Relaxed structures: Pm-3n V3Si(100) on Imm2 SrSi6N8(100)

2 cells of V3Si(100) on 1 of SrSi6N8(100), with [010] along [001]; the film is strained by +2.9% and −0.8% in the plane and −0.7% along its normal. The learned potential PET-MAD placed the film on the substrate, for up to three pairs of terminations. DFT then relaxed up to 6 Å on each side of the interface, with the rest of the substrate held and the rest of the film rigid, and the same atoms of each slab alone.

The interface (40 N, 40 Si, 5 Sr and 30 V atoms), relaxed in r2SCAN+rVV10:
115
Lattice="4.8067 0 0 0 9.2684 0 0 0 44.8" pbc="T T F"
N 0.351 4.637 6.885
N 3.149 2.546 7.704
Si 4.588 3.321 7.678
Si 4.583 5.946 7.684
N 3.149 6.727 7.704
Si 2.374 3.364 8.98
Si 2.373 5.908 8.98
N 0.699 2.849 9.066
N 0.699 6.42 9.07
Sr 4.745 9.264 9.343
N 3.056 2.812 10.524
N 3.057 6.452 10.526
Si 4.763 3.138 10.672
Si 4.765 6.125 10.674
N 2.616 9.266 10.704
N 0.305 4.631 11.328
Si 2.351 1.507 11.42
Si 2.351 7.758 11.42
N 0.641 1.814 11.576
N 0.641 7.451 11.579
Si 4.715 1.177 13.014
N 3.054 1.702 13.014
Sr 2.403 4.634 13.014
N 3.054 7.567 13.014
Si 4.715 8.091 13.014
N 0.646 1.829 14.445
N 0.646 7.439 14.445
Si 2.349 1.487 14.614
Si 2.349 7.781 14.614
N 0.268 4.634 14.652
N 2.671 0 15.308
Si 4.753 3.147 15.346
Si 4.753 6.121 15.346
N 3.05 2.805 15.514
N 3.05 6.463 15.514
Sr 0 0 16.946
N 0.65 2.933 16.946
Si 2.312 3.457 16.946
Si 2.312 5.812 16.946
N 0.65 6.336 16.946
N 3.05 2.805 18.377
N 3.05 6.463 18.377
Si 4.753 3.147 18.546
Si 4.753 6.121 18.546
N 2.671 0 18.583
N 0.268 4.634 19.24
Si 2.349 1.487 19.277
Si 2.349 7.781 19.277
N 0.646 1.829 19.446
N 0.646 7.439 19.446
Si 4.715 1.177 20.877
N 3.054 1.702 20.877
Sr 2.403 4.634 20.877
N 3.054 7.567 20.877
Si 4.715 8.091 20.877
N 0.64 1.814 22.318
N 0.642 7.455 22.317
Si 2.35 1.501 22.48
N 0.276 4.635 22.466
Si 2.352 7.768 22.481
N 2.643 0.001 23.205
Si 4.76 3.167 23.198
Si 4.761 6.102 23.198
N 3.053 2.83 23.348
N 3.054 6.438 23.346
Sr 4.804 -0.001 24.64
N 0.663 2.963 24.79
Si 2.348 3.418 24.84
Si 2.349 5.851 24.839
N 0.665 6.306 24.791
N 3.112 2.543 26.125
N 3.112 6.726 26.125
Si 4.764 3.031 26.444
Si 4.764 6.239 26.444
N 4.717 4.635 27.085
V 1.975 1.965 27.54
V 1.975 7.305 27.54
V 1.029 4.635 28.832
V 3.527 4.635 28.875
V 1.08 0.001 29.029
V 3.428 0.001 28.995
Si 4.679 2.265 28.99
Si 4.679 7.005 28.99
V 2.281 2.352 29.879
V 2.281 6.918 29.879
V 4.693 1.149 31.227
V 4.708 3.511 31.201
Si 2.292 4.635 31.163
V 4.708 5.759 31.201
V 4.692 8.121 31.227
Si 2.288 0.001 31.259
V 2.305 2.335 32.362
V 2.305 6.935 32.362
V 1.103 0.001 33.525
V 3.504 0.001 33.524
Si 4.707 2.318 33.524
V 1.103 4.636 33.525
V 3.504 4.635 33.524
Si 4.707 6.952 33.524
V 2.304 2.319 34.67
V 2.304 6.953 34.67
Si 2.301 0.002 35.804
V 4.703 1.135 35.807
V 4.705 3.499 35.805
Si 2.301 4.636 35.804
V 4.703 5.769 35.807
V 4.705 8.134 35.805
V 2.303 2.32 37.11
V 2.303 6.955 37.11
V 1.114 0.004 38.019
V 3.489 0.001 38.021
V 1.114 4.638 38.019
V 3.489 4.635 38.021
Si 4.705 2.321 38.078
Si 4.705 6.956 38.078

The strained slab of Pm-3n V3Si(100) alone (10 Si and 30 V atoms), relaxed in r2SCAN+rVV10:
40
Lattice="4.8067 0 0 0 9.2684 0 0 0 24" pbc="T T F"
V 2.191 2.311 6.85
V 2.191 6.945 6.85
Si 4.596 2.31 7.898
Si 4.596 6.944 7.898
V 1.019 4.627 8.018
V 3.367 4.627 8.019
V 1.019 9.261 8.018
V 3.367 9.261 8.019
V 2.193 2.309 8.97
V 2.193 6.944 8.97
V 4.597 1.13 10.222
V 4.597 3.489 10.221
V 4.597 5.764 10.222
V 4.597 8.123 10.221
Si 2.193 4.626 10.288
Si 2.193 9.26 10.288
V 2.194 2.309 11.431
V 2.194 6.943 11.431
Si 4.597 2.309 12.555
V 0.993 4.626 12.556
V 3.394 4.625 12.556
Si 4.597 6.943 12.555
V 0.993 9.261 12.556
V 3.394 9.26 12.556
V 2.194 2.31 13.701
V 2.194 6.944 13.701
V 4.593 1.125 14.838
V 4.595 3.49 14.836
Si 2.191 4.627 14.836
V 4.593 5.76 14.838
V 4.595 8.124 14.836
Si 2.191 9.261 14.836
V 2.193 2.311 16.142
V 2.193 6.945 16.142
Si 4.595 2.312 17.11
V 1.004 4.629 17.05
V 3.379 4.625 17.052
Si 4.595 6.947 17.11
V 1.004 9.263 17.05
V 3.379 9.26 17.052

The interface (40 N, 40 Si, 5 Sr and 30 V atoms), relaxed in r2SCAN+rVV10:
115
Lattice="4.8067 0 0 0 9.2684 0 0 0 44.8" pbc="T T F"
N 0.351 4.637 6.768
N 3.149 2.546 7.587
Si 4.588 3.321 7.561
Si 4.583 5.946 7.567
N 3.149 6.727 7.588
N 0.699 2.849 8.949
Si 2.374 3.364 8.863
Si 2.373 5.908 8.863
N 0.699 6.42 8.953
Sr 4.745 9.264 9.226
N 3.056 2.812 10.407
N 3.057 6.452 10.41
Si 4.763 3.138 10.555
Si 4.765 6.125 10.558
N 2.616 9.266 10.587
N 0.305 4.631 11.211
Si 2.351 1.507 11.303
Si 2.351 7.758 11.303
N 0.641 1.814 11.459
N 0.641 7.451 11.462
Si 4.715 1.177 12.897
N 3.054 1.702 12.897
Sr 2.403 4.634 12.897
N 3.054 7.567 12.897
Si 4.715 8.091 12.897
N 0.646 1.829 14.329
N 0.646 7.439 14.329
Si 2.349 1.487 14.497
N 0.268 4.634 14.535
Si 2.349 7.781 14.497
N 2.671 0 15.191
Si 4.753 3.147 15.229
Si 4.753 6.121 15.229
N 3.05 2.805 15.398
N 3.05 6.463 15.398
Sr 0 0 16.829
N 0.65 2.933 16.829
Si 2.312 3.457 16.829
Si 2.312 5.812 16.829
N 0.65 6.336 16.829
N 3.05 2.805 18.26
N 3.05 6.463 18.26
Si 4.753 3.147 18.429
Si 4.753 6.121 18.429
N 2.671 0 18.466
N 0.268 4.634 19.123
Si 2.349 1.487 19.161
Si 2.349 7.781 19.161
N 0.646 1.829 19.329
N 0.646 7.439 19.329
Si 4.715 1.177 20.761
N 3.054 1.702 20.761
Sr 2.403 4.634 20.761
N 3.054 7.567 20.761
Si 4.715 8.091 20.761
N 0.644 1.831 22.181
N 0.644 7.437 22.181
Si 2.352 1.504 22.36
Si 2.351 7.764 22.36
N 0.33 4.634 22.551
N 2.633 0 23.07
Si 4.76 3.117 23.159
Si 4.76 6.151 23.159
N 3.052 2.806 23.263
N 3.052 6.462 23.263
Sr 0.111 0 24.39
N 0.677 2.707 24.714
Si 2.283 3.422 24.722
Si 2.282 5.846 24.721
N 0.676 6.561 24.714
N 3.073 2.762 26.11
N 3.073 6.505 26.11
Si 4.787 2.94 26.358
Si 4.787 6.327 26.359
N 0.652 4.634 26.579
V 2.569 1.203 27.731
V 2.571 8.063 27.731
Si 0.127 -0.001 27.765
V 2.335 3.498 27.889
V 2.333 5.769 27.889
Si 4.71 4.633 28.205
V 0.077 2.266 28.845
V 0.077 7 28.845
V 3.7 -0.001 30.039
V 1.269 9.267 30.038
Si 2.476 2.295 30.112
Si 2.476 6.972 30.112
V 1.224 4.633 30.194
V 3.594 4.633 30.273
V 0.061 2.314 31.257
V 0.062 6.952 31.257
V 2.468 1.114 32.413
V 2.468 8.152 32.414
Si 0.064 9.267 32.406
V 2.468 3.499 32.453
Si 0.07 4.633 32.484
V 2.468 5.767 32.452
V 0.052 2.315 33.608
V 0.052 6.949 33.608
V 1.264 0 34.746
V 3.647 0.001 34.746
Si 2.454 2.318 34.725
V 1.264 4.634 34.746
V 3.647 4.635 34.746
Si 2.454 6.952 34.725
V 0.053 2.316 36.01
V 0.053 6.95 36.01
V 2.453 1.213 37.007
V 2.454 3.417 37.018
V 2.453 5.847 37.007
V 2.454 8.051 37.018
Si 0.05 4.633 37.05
Si 0.05 9.267 37.05
V 0.048 2.314 38.126
V 0.048 6.948 38.126

The strained slab of Pm-3n V3Si(100) alone (10 Si and 30 V atoms), relaxed in r2SCAN+rVV10:
40
Lattice="4.8067 0 0 0 9.2684 0 0 0 24" pbc="T T F"
Si 4.762 4.632 6.825
Si 4.762 9.266 6.825
V 2.358 1.243 6.888
V 2.358 3.385 6.888
V 2.359 5.878 6.888
V 2.358 8.019 6.888
V 4.762 2.315 7.79
V 4.762 6.949 7.79
V 1.145 4.632 9.103
V 3.572 4.631 9.102
V 1.145 9.266 9.102
V 3.572 9.266 9.102
Si 2.358 2.314 9.156
Si 2.358 6.949 9.157
V 4.761 2.315 10.243
V 4.761 6.949 10.243
V 2.358 1.126 11.418
V 2.358 3.503 11.418
Si 4.761 4.631 11.421
V 2.358 5.76 11.418
V 2.358 8.137 11.418
Si 4.762 9.266 11.421
V 4.761 2.314 12.59
V 4.761 6.948 12.59
V 3.549 -0.001 13.728
Si 2.356 2.316 13.707
V 1.166 4.633 13.728
V 3.549 4.633 13.728
Si 2.356 6.95 13.707
V 1.166 9.267 13.728
V 4.761 2.315 14.992
V 4.761 6.949 14.992
V 2.356 1.211 15.989
V 2.356 3.415 16
Si 4.758 4.631 16.032
V 2.356 5.846 15.989
V 2.356 8.049 16
Si 4.758 9.266 16.032
V 4.757 2.312 17.108
V 4.757 6.947 17.108
